Relaxed surfaces of Po2Te3 (R-3m)

Miller indices refer to the conventional cell with roughly a = 4.7 Å, c = 26.2 Å. A slab's termination, or an adsorbate's site, needn't be the most stable one. Unless it was free, the lattice is the bulk crystal's, which may come from another functional.

A (0 1 -1 11) slab (12 Po and 18 Te atoms), relaxed in PBEsol:
30
Lattice="4.655 0 0 2.3275 17.1944 0 0 0 27.8672" pbc="T T F"
Te 4.679 2.827 7.53
Po 2.341 4.758 8.104
Te 4.675 6.698 8.982
Te 4.682 16.515 9.36
Po 2.346 8.972 9.685
Po 4.673 1.305 10.132
Te 4.67 10.856 10.247
Te 2.347 3.186 11.129
Te 2.348 12.897 11.135
Po 4.669 5.402 11.852
Po 4.666 14.992 11.901
Te 2.331 7.476 12.574
Te 2.335 16.945 13.015
Te 4.663 9.496 13.315
Po 2.327 1.843 13.898
Po 2.328 11.618 13.969
Te 4.647 3.965 14.552
Te 4.648 13.71 14.852
Te 2.324 5.985 15.294
Po 4.641 8.059 16.015
Po 2.316 15.664 15.966
Te 2.307 0.564 16.732
Te 2.308 10.275 16.738
Te 4.64 2.605 17.62
Po 4.637 12.156 17.735
Po 2.309 4.489 18.183
Te 2.301 14.141 18.507
Te 4.635 6.763 18.885
Po 2.314 8.704 19.764
Te 4.631 10.634 20.337

A (0 1 -1 11) slab (24 Po and 36 Te atoms), relaxed in PBEsol:
60
Lattice="4.655 0 0 0 34.3888 0 0 0 26.6562" pbc="T T F"
Te 0 0.086 7.396
Te 0 9.785 7.826
Te 2.327 26.897 7.84
Po 2.327 2.081 8.182
Po 0 19.388 8.236
Po 2.327 11.726 8.396
Po 0 28.831 8.393
Te 0 4.06 8.719
Te 2.327 21.238 8.835
Te 0 13.733 9.219
Te 2.327 30.775 9.263
Te 2.327 6.165 9.628
Te 0 23.248 9.613
Po 2.327 15.887 9.786
Po 0 33.041 9.96
Po 0 8.195 10.357
Po 2.327 25.356 10.386
Te 0 17.69 10.794
Te 2.327 0.666 10.937
Te 2.327 10.239 11.395
Te 0 27.317 11.44
Te 0 2.663 11.744
Te 2.327 19.749 11.812
Po 0 12.415 12.179
Po 2.327 29.503 12.169
Po 2.327 4.777 12.464
Po 0 21.855 12.528
Te 0 31.594 12.856
Te 2.327 14.422 13.001
Te 0 6.888 13.342
Te 2.327 23.901 13.314
Te 0 16.367 13.655
Te 2.327 33.584 13.8
Po 2.327 8.934 14.128
Po 0 26.012 14.192
Po 0 1.287 14.488
Po 2.327 18.374 14.477
Te 0 11.04 14.844
Te 2.327 28.126 14.912
Te 2.327 3.472 15.216
Te 0 20.55 15.261
Te 0 30.123 15.719
Te 2.327 13.099 15.862
Po 0 5.433 16.27
Po 2.327 22.594 16.299
Po 2.327 32.137 16.696
Po 0 14.903 16.87
Te 2.327 7.541 17.043
Te 0 24.624 17.028
Te 0 0.014 17.393
Te 2.327 17.056 17.438
Te 0 9.551 17.821
Te 2.327 26.73 17.937
Po 2.327 1.959 18.263
Po 0 19.063 18.261
Po 2.327 11.401 18.42
Po 0 28.708 18.474
Te 0 3.892 18.816
Te 2.327 21.005 18.83
Te 2.327 30.703 19.261

A (01-18) slab (12 Po and 18 Te atoms), relaxed in PBEsol:
30
Lattice="4.655 0 0 0 13.8823 0 0 0 29.0718" pbc="T T F"
Te 0 3.355 7.366
Po 2.327 5.353 7.65
Te 0 7.391 8.283
Po 2.327 9.788 8.78
Te 0 11.801 9.043
Te 2.327 0.002 9.751
Po 0 2.274 10.155
Te 2.327 4.393 10.87
Po 0 6.595 11.275
Te 2.327 8.814 11.671
Te 0 10.931 12.259
Po 2.327 13.053 12.684
Te 0 1.339 13.29
Po 2.327 3.534 13.857
Te 0 5.688 14.32
Te 2.327 7.862 14.752
Po 0 10.017 15.214
Te 2.327 12.212 15.782
Po 0 0.497 16.388
Te 2.327 2.62 16.812
Te 0 4.737 17.401
Po 2.327 6.955 17.797
Te 0 9.158 18.202
Po 2.327 11.277 18.917
Te 0 13.549 19.321
Te 2.327 1.75 20.029
Po 0 3.763 20.292
Te 2.327 6.16 20.789
Po 0 8.198 21.422
Te 2.327 10.196 21.705

A (01-15) slab (10 Po and 15 Te atoms), relaxed in PBEsol:
25
Lattice="4.655 0 0 2.3275 11.0587 0 0 0 27.1621" pbc="T T F"
Te 2.335 5.368 7.117
Po 2.336 9.814 7.113
Te 2.339 0.943 7.308
Po 4.667 3.342 7.272
Te 4.667 7.709 7.284
Po 2.334 0.924 10.408
Te 4.662 3.163 10.357
Te 2.332 5.359 10.411
Po 4.661 7.545 10.357
Te 2.333 9.784 10.476
Po 2.327 5.177 13.529
Te 2.328 0.796 13.601
Te 4.654 2.988 13.561
Te 4.655 7.422 13.581
Po 2.328 9.666 13.633
Te 2.322 5.059 16.686
Te 2.321 0.621 16.805
Po 4.648 2.86 16.754
Po 4.649 7.299 16.805
Te 2.323 9.484 16.751
Po 2.315 0.443 19.89
Te 4.644 2.842 19.854
Te 4.643 7.134 19.878
Po 2.319 5.029 20.049
Te 2.32 9.475 20.046

A (11-26) slab (12 Po and 18 Te atoms), relaxed in PBEsol with the first 12 atoms held:
30
Lattice="8.0627 0 0 2.6876 9.9408 0 0 0 26.2138" pbc="T T F"
Te 4.031 1.4 10.838
Po 8.063 7.173 11.263
Po 1.344 2.9 11.633
Te 5.375 8.673 12.058
Te 6.719 4.491 12.476
Te 8.063 0.31 12.894
Po 4.031 6.083 13.32
Po 5.375 1.81 13.689
Te 9.406 7.583 14.115
Te 2.688 3.401 14.533
Te 6.719 9.161 14.951
Po 8.063 4.993 15.376
Po 8.063 9.408 7.324
Te 2.815 0.604 7.803
Po 1.43 5.046 7.776
Te 6.733 6.505 8.434
Te 8.042 2.487 8.803
Po 4.174 8.177 9.048
Po 5.361 3.947 9.343
Te 9.398 9.852 9.92
Te 2.758 5.561 10.322
Po 1.322 0.656 15.896
Te 5.395 6.488 16.402
Te 6.628 2.272 16.562
Te 2.594 8.099 17.126
Po 3.963 3.926 17.598
Po 8.029 9.629 17.856
Te 9.423 5.453 18.057
Te 2.739 1.31 18.462
Te 6.618 7.151 18.817

A (1 0 -1 10) slab (24 Po and 36 Te atoms), relaxed in PBEsol:
60
Lattice="9.31 0 0 0 16.0538 0 0 0 27.6087" pbc="T T F"
Te 0 3.141 7.37
Te 0 9.473 7.381
Po 0 12.705 7.364
Te 0 15.753 7.416
Po 0 6.162 7.466
Po 2.324 15.961 9.334
Po 6.986 15.961 9.334
Te 2.261 3.079 9.389
Te 7.049 3.079 9.389
Te 2.32 6.318 9.376
Te 6.99 6.318 9.376
Po 2.291 9.487 9.398
Po 7.019 9.487 9.398
Te 2.303 12.726 9.437
Te 7.007 12.726 9.437
Po 4.655 3.223 11.408
Te 4.655 9.628 11.444
Te 4.655 0.026 11.53
Te 4.655 6.426 11.536
Po 4.655 12.797 11.537
Po 0 3.246 11.635
Te 0 0.032 11.684
Te 0 6.457 11.67
Te 0 9.637 11.66
Po 0 12.863 11.68
Po 2.284 0.139 13.833
Po 7.026 0.139 13.833
Te 2.277 3.374 13.804
Te 7.033 3.374 13.804
Po 2.284 6.61 13.776
Po 7.026 6.61 13.776
Te 2.255 9.779 13.792
Te 7.055 9.779 13.792
Te 2.255 13.023 13.817
Te 7.055 13.023 13.817
Te 0 0.292 15.938
Te 0 6.717 15.924
Po 0 9.939 15.929
Te 0 13.166 15.949
Po 0 3.503 15.973
Te 4.655 0.323 16.073
Te 4.655 6.722 16.079
Po 4.655 10.006 16.072
Po 4.655 3.526 16.201
Te 4.655 13.175 16.164
Te 2.32 0.431 18.233
Te 6.99 0.431 18.233
Te 2.261 3.67 18.219
Te 7.049 3.67 18.219
Te 2.303 10.076 18.172
Te 7.007 10.076 18.172
Po 2.291 13.316 18.21
Po 7.019 13.316 18.21
Po 2.324 6.842 18.275
Po 6.986 6.842 18.275
Po 0 0.587 20.143
Te 0 3.608 20.239
Te 0 7.05 20.192
Po 0 10.098 20.245
Te 0 13.33 20.228
